Relaxed structures from a DFT study of a free-standing 0.47 nm diameter [110] nanowire of NiSi2 (Fm-3m); 5 atoms per repeat

They can include metastable forms, forms that only their symmetry keeps from distorting, and reference structures, such as a clean host or a free molecule. Many lattices were held, and may come from another functional.

A wire (2 Ni and 3 Si atoms), relaxed in PBEsol:
5
Lattice="3.8064 0 0 0 15.6 0 0 -7.8 13.51" pbc="T F F"
Si 1.903 1.809 6.329
Si 0 5.021 6.37
Ni 0 2.818 6.749
Ni 1.903 5.973 6.846
Si 1.903 3.88 7.482

A wire (2 Ni and 3 Si atoms, net moment 0.3 μB), relaxed in r2SCAN:
5
Lattice="3.8064 0 0 0 15.6 0 0 -7.8 13.51" pbc="T F F"
Si 1.903 1.831 6.34
Si 0 5.022 6.363
Ni 0 2.804 6.739
Ni 1.903 5.962 6.857
Si 1.903 3.879 7.475
